Relaxed structures from a DFT study of interstitial O in a stack of orthorhombic Hf0.5Zr0.5O2 between TiN(111) electrodes with 5.6 more O per nm²

They can include metastable forms and reference structures, such as a clean host or a free molecule. Learned potentials proposed many of the starting structures, and made any amorphous part.

A periodic cell (Hf36N60O163Ti80Zr36), relaxed in HSE06:
375
Lattice="15.1531 0 0 0 10.5307 0 -0.4786 1.3889 25.1728" pbc="T T T"
Ti 1.824 2.524 0.043
Ti 10.702 2.461 0.048
Ti 4.711 2.603 0.019
Ti 6.238 5.104 0.028
Ti 9.241 5.057 0.047
Ti 7.791 7.737 0.033
Ti 1.793 7.804 0.044
Ti 10.781 7.77 0.029
Ti 4.683 7.871 0.013
Ti 3.228 10.268 0.039
Ti 6.269 10.37 0.032
Ti 12.323 10.481 0.006
Ti 7.764 2.425 0.063
Ti 3.256 5.023 0.068
Ti 12.342 5.206 0.061
Ti 9.24 10.307 0.052
N 12.328 3.419 1.025
N 1.718 0.734 1.113
N 4.736 0.745 1.1
N 7.779 0.728 1.145
N 10.78 0.728 1.124
N 13.799 0.802 1.101
N 0.236 3.398 1.082
N 6.244 3.405 1.127
N 1.701 6.007 1.113
N 4.749 6.024 1.114
N 7.772 6.002 1.12
N 10.813 5.988 1.085
N 0.18 8.665 1.059
N 6.244 8.662 1.121
N 12.343 8.673 1.071
N 9.192 3.322 1.177
N 3.265 3.369 1.204
N 13.812 6.05 1.168
N 3.24 8.631 1.201
N 9.238 8.595 1.158
Ti 6.284 1.66 2.246
Ti 10.743 4.229 2.216
Ti 13.858 4.327 2.234
Ti 6.293 6.935 2.248
Ti 10.761 9.508 2.227
Ti 13.835 9.622 2.233
Ti 0.122 1.59 2.284
Ti 9.294 1.594 2.314
Ti 12.382 1.631 2.292
Ti 3.2 1.669 2.274
Ti 1.778 4.229 2.305
Ti 7.71 4.268 2.326
Ti 0.13 6.872 2.312
Ti 3.224 6.947 2.291
Ti 9.311 6.874 2.286
Ti 12.353 6.891 2.331
Ti 1.778 9.498 2.309
Ti 4.693 9.467 2.338
Ti 7.715 9.54 2.327
Ti 4.707 4.194 2.366
N 1.706 2.501 3.52
N 10.8 2.494 3.537
N 13.823 2.534 3.52
N 0.195 5.157 3.511
N 12.32 5.157 3.514
N 1.694 7.765 3.52
N 10.805 7.755 3.538
N 13.824 7.794 3.523
N 0.193 10.415 3.506
N 3.232 10.406 3.542
N 12.323 10.428 3.51
N 4.745 2.493 3.556
N 7.765 2.49 3.585
N 3.233 5.149 3.553
N 6.246 5.11 3.553
N 9.263 5.12 3.556
N 4.745 7.761 3.558
N 7.769 7.753 3.574
N 6.246 10.372 3.55
N 9.263 10.384 3.563
Ti 1.7 0.799 4.749
Ti 4.797 0.767 4.721
Ti 0.144 3.403 4.73
Ti 12.297 3.424 4.731
Ti 4.803 6.021 4.722
Ti 0.144 8.673 4.739
Ti 12.301 8.688 4.738
Ti 10.762 0.72 4.782
Ti 13.872 0.704 4.815
Ti 7.699 0.76 4.831
Ti 9.329 3.429 4.78
Ti 7.7 6.031 4.821
Ti 10.754 5.98 4.781
Ti 13.88 5.977 4.833
Ti 1.703 6.067 4.77
Ti 6.274 8.536 4.839
Ti 9.331 8.69 4.775
Ti 6.286 3.266 4.852
Ti 3.202 3.362 4.871
Ti 3.189 8.62 4.864
N 3.244 1.609 5.899
N 1.683 4.276 5.912
N 10.807 4.274 5.857
N 13.798 4.306 5.945
N 3.237 6.887 5.923
N 1.69 9.539 5.914
N 10.812 9.543 5.85
N 13.794 9.565 5.941
N 0.223 1.612 5.952
N 6.189 1.582 5.975
N 9.284 1.6 5.989
N 12.307 1.668 5.973
N 4.746 4.243 5.999
N 7.769 4.209 6.043
N 0.22 6.885 5.977
N 6.196 6.852 5.959
N 9.288 6.868 5.987
N 12.309 6.933 5.973
N 4.748 9.508 5.991
N 7.772 9.475 6.037
Ti 1.746 2.517 7.013
Ti 10.8 2.64 7.039
Ti 13.899 2.608 6.976
Ti 12.19 5.138 6.994
Ti 3.182 5.217 7.037
Ti 10.808 7.917 7.045
Ti 13.883 7.872 6.99
Ti 0.233 10.311 7.039
Ti 12.197 10.395 7.001
Ti 3.194 10.478 7.015
Ti 7.714 2.338 7.097
Ti 4.7 2.442 7.078
Ti 0.24 5.045 7.061
Ti 9.37 5.063 7.099
Ti 6.219 5.178 7.059
Ti 7.717 7.601 7.09
Ti 4.716 7.708 7.065
Ti 1.717 7.78 7.062
Ti 9.384 10.323 7.097
Ti 6.231 10.422 7.059
O 3.205 8.729 8.249
O 1.73 0.732 8.288
O 10.781 0.855 8.253
O 0.235 3.303 8.282
O 3.187 3.47 8.273
O 12.361 3.521 8.269
O 10.776 6.135 8.273
O 12.385 8.762 8.28
O 7.626 0.554 8.434
O 7.605 5.815 8.442
O 4.633 5.931 8.434
O 1.718 6.016 8.391
O 0.071 8.615 8.441
O 4.601 0.617 8.496
O 14.059 0.663 8.453
O 6.363 3.167 8.497
O 9.373 3.264 8.519
O 14.047 5.953 8.486
O 6.376 8.455 8.488
O 9.383 8.518 8.497
Hf 0.458 1.707 9.679
Hf 13.298 4.474 9.847
Hf 0.44 7.012 9.768
Hf 7.965 9.453 9.828
Hf 13.394 9.732 9.839
Hf 5.747 1.593 9.937
Hf 7.974 4.176 9.866
Hf 5.759 6.831 9.916
Hf 10.534 1.937 10.025
Hf 10.499 7.197 10.043
Hf 3.245 9.841 10.015
Hf 3.102 4.568 10.059
O 14.111 2.763 10.41
O 12.043 0.595 10.624
O 1.631 3.22 10.741
O 9.173 5.748 10.736
O 11.992 5.848 10.673
O 1.796 8.455 10.662
O 4.473 3.132 10.782
O 6.531 5.155 10.833
O 4.56 8.407 10.799
O 11.928 8.559 10.813
O 9.217 11.06 10.754
O 1.876 0.648 10.866
O 7.144 2.563 10.935
O 11.807 3.336 10.86
O 7.184 7.798 10.905
O 6.581 10.447 10.853
O 1.791 5.923 10.967
O 14.499 5.843 11.097
O 14.437 8.406 11.069
O 4.303 5.932 11.199
O 9.369 8.652 11.182
O 14.568 10.996 11.162
O 4.355 0.686 11.274
O 9.365 3.317 11.281
Zr 13.047 2.074 12.147
Zr 2.955 2.157 12.129
Zr 10.767 4.721 12.133
Zr 3.009 7.404 12.121
Zr 10.794 10.067 12.059
Zr 12.962 7.241 12.162
Zr 0.877 9.853 12.194
O 10.563 6.848 12.281
Zr 8.402 1.721 12.425
Zr 5.352 4.35 12.412
Zr 0.709 4.656 12.364
Zr 8.407 7.061 12.433
Zr 5.385 9.649 12.439
O 13.966 3.856 12.511
O 6.788 3.163 13.448
O 11.672 3.21 13.409
O 12.306 5.716 13.402
O 7.012 5.802 13.382
O 6.853 8.435 13.411
O 11.861 8.575 13.403
O 12.237 11.03 13.367
O 6.959 11.051 13.418
O 1.535 3.094 13.494
O 2.046 5.921 13.489
O 1.634 8.386 13.485
O 2.056 11.146 13.45
O 4.237 2.701 13.702
O 4.303 7.983 13.681
O 9.554 10.574 13.666
O 9.59 5.244 13.798
O 14.167 7.733 13.847
O -0.241 10.352 13.916
O 9.122 2.577 14.117
O 4.642 5.292 14.076
O 9.144 7.9 14.147
O 4.64 10.556 14.107
O 13.992 2.244 14.296
O -0.124 5.154 14.267
Hf 10.879 1.65 14.608
Hf 13.25 4.182 14.586
Hf 10.892 6.914 14.588
Hf 5.771 1.679 14.729
Hf 2.957 4.296 14.686
Hf 8.036 4.272 14.72
Hf 5.807 6.926 14.713
Hf 2.986 9.554 14.698
Hf 8.047 9.575 14.723
Hf 13.199 9.552 14.665
Hf 0.659 1.573 14.793
Hf 0.676 6.949 14.807
O 11.782 3.046 15.909
O 12.183 5.67 15.858
O 11.812 8.302 15.892
O 12.157 10.921 15.913
O 1.715 3.007 15.998
O 6.741 3.045 16.006
O 2.094 5.663 16.032
O 7.094 5.68 15.952
O 1.757 8.286 16.032
O 6.765 8.318 15.976
O 2.047 10.888 16.008
O 7.085 10.961 15.969
O 9.789 1.114 16.404
O 4.093 3.748 16.409
O 9.812 6.4 16.379
O 4.111 9.007 16.422
O 14.227 8.994 16.415
O 4.732 1.164 16.519
O 9.099 3.793 16.491
O 14.163 3.768 16.539
O 4.764 6.433 16.498
O 9.105 9.081 16.503
O -0.278 1.068 16.61
O -0.269 6.428 16.604
Zr 10.822 4.643 17.144
Zr 8.167 2.012 17.238
Zr 13.167 2.014 17.176
Zr 8.187 7.268 17.233
Zr 13.151 7.266 17.186
Zr 10.793 9.909 17.217
Zr 3.079 2.019 17.302
Zr 0.677 4.636 17.273
Zr 5.718 4.641 17.265
Zr 3.11 7.255 17.307
Zr 0.687 9.865 17.334
Zr 5.724 9.909 17.259
O 12.171 5.89 18.427
O 11.792 3.255 18.459
O 7.114 5.94 18.504
O 11.812 8.517 18.457
O 7.122 11.199 18.523
O 12.174 11.164 18.506
O 1.721 3.313 18.582
O 6.775 3.315 18.572
O 2.064 5.935 18.607
O 1.752 8.566 18.621
O 6.766 8.573 18.558
O 2.061 11.206 18.595
O 9.776 5.224 18.906
O 14.208 7.889 18.946
O 4.111 2.638 19.036
O 9.153 2.575 18.997
O 14.192 2.558 18.977
O -0.321 5.221 19.04
O 4.688 5.253 18.985
O 4.134 7.899 19.035
O 9.159 7.856 18.982
O 4.712 10.517 19.002
O 9.791 10.48 18.989
O -0.3 10.461 19.097
Hf 13.13 4.302 19.704
Hf 10.85 6.928 19.727
Hf 0.669 1.712 19.812
Hf 5.792 1.714 19.773
Hf 10.827 1.699 19.753
Hf 8.184 4.337 19.788
Hf 0.656 6.968 19.79
Hf 5.797 6.964 19.763
Hf 8.14 9.587 19.789
Hf 13.138 9.555 19.759
Hf 3.047 4.352 19.85
Hf 3.108 9.608 19.852
O 11.806 3.025 21.04
O 12.138 5.646 20.952
O 11.785 8.299 21.018
O 7.079 5.636 21.06
O 7.086 10.914 21.08
O 12.181 10.98 21.132
O 1.695 3.026 21.165
O 6.754 3.033 21.177
O 2.034 5.678 21.204
O 1.666 8.304 21.216
O 6.775 8.277 21.172
O 2.096 10.919 21.19
O 9.687 6.298 21.349
O 14.169 3.682 21.388
O 4.712 6.329 21.419
O -0.386 6.402 21.446
O 4.724 11.607 21.437
O 9.731 11.579 21.43
O 9.197 3.679 21.466
O 9.174 8.947 21.485
O 14.124 9.013 21.451
O -0.313 11.602 21.543
O 4.112 3.697 21.555
O 4.117 8.927 21.568
Zr 3.129 1.995 22.241
Zr 8.182 1.972 22.235
Zr 10.802 9.857 22.219
Zr 13.238 2.077 22.309
Zr 10.826 4.713 22.304
Zr 3.131 7.178 22.289
Zr 8.171 7.177 22.258
Zr 0.565 9.851 22.265
Zr 5.692 4.723 22.391
Zr 0.397 4.764 22.398
Zr 5.679 9.976 22.411
Zr 13.212 7.307 22.52
O 11.684 6.313 23.35
O 11.944 8.874 23.639
O 11.903 3.191 23.733
O 14.049 5.548 23.667
O 7.043 5.89 23.707
O -0.235 8.404 23.827
O 7.183 11.024 23.765
O -0.254 3.06 23.858
O 5.794 3.256 23.913
O 9.624 5.22 23.874
O 1.469 5.663 23.941
O 4.257 5.687 23.86
O 5.778 8.526 23.927
O 1.263 10.878 23.94
O 4.265 10.921 23.871
O 13.359 11.223 23.877
O 8.698 2.787 24.015
O 2.778 2.924 24.011
O 8.771 8.133 23.983
O 2.766 8.22 24.008
O 10.25 10.852 23.995
Ti 13.432 3.863 25.127
Ti -0.328 6.648 25.129
Ti 13.336 9.073 25.115
Ti -0.326 1.393 25.153

A periodic cell (Hf36N60O163Ti80Zr36), relaxed in HSE06:
375
Lattice="15.1531 0 0 0 10.5307 0 -0.4786 1.3889 25.1728" pbc="T T T"
Ti 1.799 2.514 0.049
Ti 10.685 2.452 0.037
Ti 4.674 2.626 0.013
Ti 6.216 5.132 0.023
Ti 12.295 5.23 0.04
Ti 7.754 7.7 0.045
Ti 10.763 7.765 0.026
Ti 4.649 7.894 0.008
Ti 3.207 10.275 0.041
Ti 6.239 10.402 0.025
Ti 7.729 2.393 0.072
Ti 3.237 5.025 0.064
Ti 9.199 5.052 0.053
Ti 1.763 7.793 0.051
Ti 9.203 10.315 0.062
N 12.299 3.422 1.017
N 1.685 0.73 1.112
N 10.737 0.732 1.13
N 4.7 0.751 1.109
N 13.761 0.794 1.091
N 0.211 3.401 1.078
N 6.207 3.399 1.127
N 1.673 6.001 1.111
N 4.716 6.032 1.119
N 7.747 6.001 1.137
N 10.768 5.988 1.088
N 13.778 6.047 1.147
N 9.196 8.589 1.148
N 0.157 8.667 1.062
N 6.205 8.663 1.121
N 12.313 8.676 1.072
N 7.751 0.725 1.16
N 9.152 3.314 1.168
N 3.227 3.369 1.207
N 3.205 8.632 1.202
Ti 0.086 1.615 2.248
Ti 10.718 4.222 2.203
Ti 13.837 4.329 2.23
Ti 10.735 9.503 2.214
Ti 13.819 9.617 2.242
Ti 6.255 1.634 2.265
Ti 9.249 1.594 2.322
Ti 12.341 1.595 2.313
Ti 3.166 1.671 2.289
Ti 1.748 4.24 2.3
Ti 7.662 4.292 2.316
Ti 0.092 6.897 2.266
Ti 3.188 6.949 2.298
Ti 6.268 6.913 2.265
Ti 9.269 6.865 2.293
Ti 12.315 6.862 2.346
Ti 1.753 9.513 2.303
Ti 7.668 9.561 2.317
Ti 4.66 4.186 2.378
Ti 4.649 9.456 2.36
N 1.668 2.507 3.519
N 10.757 2.483 3.532
N 13.781 2.528 3.512
N 0.157 5.144 3.503
N 12.275 5.146 3.511
N 10.766 7.748 3.533
N 1.659 7.774 3.511
N 13.783 7.791 3.512
N 0.154 10.41 3.512
N 12.281 10.421 3.514
N 4.707 2.494 3.558
N 7.721 2.489 3.588
N 3.196 5.146 3.554
N 6.203 5.114 3.558
N 9.224 5.115 3.554
N 4.71 7.767 3.558
N 7.727 7.756 3.58
N 3.19 10.41 3.554
N 6.199 10.377 3.561
N 9.223 10.378 3.562
Ti 1.623 0.791 4.743
Ti 4.732 0.783 4.737
Ti 12.221 3.443 4.697
Ti 1.623 6.044 4.735
Ti 4.748 6.051 4.727
Ti 9.276 8.678 4.746
Ti 12.235 8.706 4.706
Ti 10.73 0.716 4.784
Ti 13.851 0.768 4.809
Ti 0.116 3.309 4.75
Ti 9.275 3.425 4.759
Ti 10.726 5.973 4.789
Ti 13.852 6.023 4.798
Ti 0.116 8.589 4.756
Ti 7.653 0.734 4.862
Ti 6.244 3.279 4.857
Ti 3.184 3.357 4.886
Ti 7.654 6.005 4.855
Ti 6.243 8.544 4.854
Ti 3.175 8.626 4.886
N 10.754 4.259 5.847
N 10.751 9.517 5.828
N 0.197 1.636 5.939
N 3.174 1.619 5.913
N 12.273 1.651 5.948
N 1.633 4.285 5.943
N 13.763 4.262 5.939
N 0.205 6.911 5.917
N 3.186 6.888 5.894
N 12.265 6.919 5.942
N 1.638 9.559 5.944
N 6.147 1.585 5.992
N 9.239 1.595 5.992
N 4.709 4.237 6.001
N 7.738 4.219 6.037
N 6.147 6.852 5.995
N 9.248 6.864 5.987
N 4.705 9.503 6.008
N 7.738 9.485 6.042
N 13.768 9.531 5.963
Ti 1.683 2.5 7.031
Ti 13.834 2.504 6.998
Ti 10.772 2.624 7.022
Ti 12.151 5.123 7.013
Ti 0.144 5.213 6.992
Ti 3.165 5.245 7.011
Ti 13.841 7.726 7.001
Ti 1.693 7.779 7.024
Ti 10.771 7.903 7.039
Ti 12.133 10.37 6.994
Ti 0.183 10.452 7.012
Ti 4.66 2.421 7.107
Ti 7.68 2.386 7.082
Ti 6.174 5.141 7.071
Ti 9.349 5.066 7.078
Ti 4.654 7.7 7.109
Ti 7.688 7.653 7.076
Ti 9.366 10.315 7.074
Ti 6.164 10.412 7.078
Ti 3.165 10.511 7.06
O 12.279 3.412 8.246
O 1.616 0.795 8.322
O 10.759 0.829 8.251
O 3.159 3.463 8.255
O 13.862 5.947 8.31
O 1.644 6.025 8.307
O 10.753 6.131 8.252
O 0.094 8.569 8.323
O 3.157 8.734 8.277
O 12.297 8.706 8.274
O 7.567 5.814 8.446
O 4.567 0.645 8.524
O 7.524 0.599 8.495
O 14.011 0.754 8.494
O 6.359 3.192 8.526
O -0.022 3.329 8.456
O 9.368 3.256 8.497
O 4.539 5.883 8.538
O 6.373 8.459 8.507
O 9.355 8.554 8.454
Hf 13.434 4.365 9.713
Hf 0.455 1.73 9.836
Hf 0.574 7.05 9.78
Hf 8.023 9.443 9.845
Hf 13.336 9.716 9.753
Hf 5.864 1.546 9.902
Hf 8.044 4.192 9.855
Hf 3.287 4.621 9.938
Hf 5.816 6.845 9.914
Hf 10.581 1.944 10.011
Hf 10.661 7.16 10.07
Hf 3.233 9.853 10.085
O 12.061 0.588 10.639
O 12.106 5.775 10.6
O 14.729 5.527 10.747
O 9.258 5.737 10.698
O 14.361 8.28 10.722
O 1.797 8.499 10.741
O 11.976 3.267 10.836
O 1.868 3.356 10.835
O 4.608 8.372 10.759
O 9.272 11.071 10.765
O 1.941 0.747 10.855
O 4.489 3.26 10.914
O 6.666 5.211 10.864
O 2.017 5.972 10.878
O 7.237 7.813 10.905
O 11.958 8.594 10.879
O 6.661 10.454 10.886
O 7.146 2.63 10.996
O 14.433 3.005 11.028
O 14.57 10.912 11.119
O 4.437 0.704 11.247
O 9.458 3.305 11.243
O 9.437 8.638 11.176
O 4.424 5.884 11.322
Zr 2.973 2.008 12.127
Zr 10.897 4.732 12.095
Zr 3.107 7.441 12.141
Zr 10.847 10.018 12.089
Zr 13.005 1.931 12.15
Zr 0.812 4.842 12.265
O 10.61 6.806 12.267
Zr 13.2 7.403 12.343
Zr 0.339 9.348 12.326
Zr 8.474 1.721 12.441
Zr 5.633 4.342 12.42
Zr 8.483 7.055 12.405
Zr 5.428 9.629 12.439
O 0.12 7.07 12.606
O 11.842 3.216 13.394
O 1.768 3.254 13.396
O 12.439 5.66 13.354
O 2.255 5.826 13.431
O 7.122 5.777 13.389
O 6.912 8.42 13.41
O 12.27 11.015 13.426
O 7.027 11.075 13.436
O 6.929 3.164 13.496
O 11.797 8.547 13.488
O 2.155 11.253 13.517
O 4.341 2.767 13.604
O 1.8 8.456 13.569
O 4.387 7.966 13.712
O 9.586 10.573 13.673
O 14.221 2.474 13.839
O 9.717 5.206 13.807
O 4.777 5.228 14.044
O 9.23 2.604 14.101
O -0.136 5.02 14.105
O 9.177 7.873 14.148
O -0.17 10.341 14.108
O 4.715 10.568 14.119
Hf 10.913 1.631 14.641
Hf 10.94 6.911 14.574
O 13.904 7.592 14.617
Hf 0.735 1.645 14.719
Hf 5.819 1.687 14.733
Hf 13.23 4.222 14.692
Hf 3.052 4.317 14.749
Hf 0.684 6.903 14.714
Hf 5.861 6.917 14.707
Hf 13.214 9.522 14.717
Hf 3.019 9.634 14.712
Hf 8.078 9.565 14.728
Hf 8.158 4.294 14.77
O 11.857 3.018 15.907
O 12.182 5.657 15.864
O 12.172 10.948 15.944
O 1.77 3.029 15.966
O 6.796 3.05 16.021
O 2.096 5.678 15.979
O 7.136 5.68 15.971
O 1.695 8.312 16.032
O 6.768 8.32 15.981
O 11.715 8.334 15.969
O 2.09 10.947 16.039
O 7.11 10.96 15.975
O 9.8 1.104 16.393
O 4.136 3.741 16.444
O 9.811 6.375 16.377
O -0.264 1.153 16.507
O 4.766 1.176 16.516
O 14.202 3.742 16.507
O 9.158 3.765 16.518
O 4.758 6.423 16.467
O 4.099 9.026 16.457
O 9.093 9.085 16.525
O -0.205 6.375 16.628
O 14.124 9.145 16.662
Zr 13.218 7.308 17.107
Zr 13.195 1.973 17.233
Zr 10.847 4.661 17.184
Zr 8.214 7.276 17.238
Zr 10.818 9.886 17.226
Zr 3.102 2.005 17.31
Zr 8.188 1.993 17.259
Zr 0.709 4.636 17.281
Zr 5.767 4.654 17.276
Zr 3.094 7.292 17.271
Zr 0.708 9.909 17.313
Zr 5.744 9.91 17.261
O 12.217 5.904 18.406
O 11.816 3.254 18.468
O 7.135 5.944 18.516
O 11.823 8.512 18.489
O 7.132 11.195 18.531
O 12.182 11.155 18.531
O 1.753 3.304 18.58
O 6.799 3.316 18.585
O 2.098 5.93 18.58
O 1.755 8.576 18.609
O 6.775 8.573 18.568
O 2.077 11.212 18.611
O 9.807 5.227 18.918
O 9.17 2.575 19.017
O 14.219 2.562 18.985
O 4.725 5.245 18.998
O 4.134 7.891 19.03
O 9.178 7.853 18.991
O 14.215 7.852 18.979
O 4.723 10.519 19.004
O 9.795 10.485 19
O 4.129 2.63 19.057
O -0.274 5.192 19.06
O -0.282 10.492 19.098
Hf 13.152 4.314 19.705
Hf 10.897 6.94 19.717
Hf 13.171 9.54 19.742
Hf 0.694 1.717 19.834
Hf 5.807 1.713 19.78
Hf 10.843 1.693 19.773
Hf 8.204 4.341 19.802
Hf 3.074 4.354 19.846
Hf 0.678 6.964 19.773
Hf 5.802 6.969 19.765
Hf 3.115 9.603 19.843
Hf 8.158 9.579 19.794
O 12.159 5.649 20.945
O 11.823 3.031 21.047
O 11.808 8.296 21.035
O 7.094 5.636 21.071
O 7.106 10.911 21.087
O 12.198 10.979 21.138
O 1.708 3.037 21.178
O 6.766 3.035 21.189
O 2.058 5.684 21.2
O 1.679 8.308 21.206
O 6.785 8.277 21.184
O 2.115 10.926 21.199
O 9.706 6.296 21.343
O 14.182 3.68 21.393
O 4.731 6.332 21.428
O -0.361 6.406 21.446
O 9.749 11.581 21.443
O 9.208 3.678 21.481
O 9.19 8.943 21.494
O 14.14 9.019 21.456
O 4.749 11.609 21.451
O 4.124 3.699 21.561
O 4.128 8.928 21.563
O -0.296 11.604 21.56
Zr 3.15 1.998 22.249
Zr 8.191 1.965 22.237
Zr 10.819 9.858 22.218
Zr 13.249 2.077 22.324
Zr 10.839 4.719 22.298
Zr 3.145 7.189 22.283
Zr 8.19 7.169 22.252
Zr 0.579 9.85 22.265
Zr 5.701 4.725 22.396
Zr 0.411 4.766 22.382
Zr 5.69 9.976 22.411
Zr 13.237 7.309 22.512
O 11.703 6.309 23.333
O 11.867 3.177 23.733
O 14.049 5.541 23.65
O 7.037 5.877 23.725
O 11.907 8.852 23.655
O -0.275 8.395 23.839
O 7.156 11.025 23.773
O -0.303 3.039 23.873
O 5.76 3.247 23.921
O 9.642 5.235 23.886
O 4.238 5.693 23.861
O 5.746 8.522 23.935
O 4.234 10.93 23.867
O 13.33 11.2 23.882
O 8.665 2.794 24.02
O 2.752 2.928 24.012
O 1.451 5.647 23.95
O 8.732 8.128 23.99
O 2.738 8.225 24.002
O 10.224 10.849 24.001
O 1.236 10.867 23.954
Ti 13.383 3.87 25.13
Ti -0.35 6.608 25.141
Ti 13.286 9.096 25.121
Ti -0.36 11.888 25.168
Ti 11.802 11.896 25.163
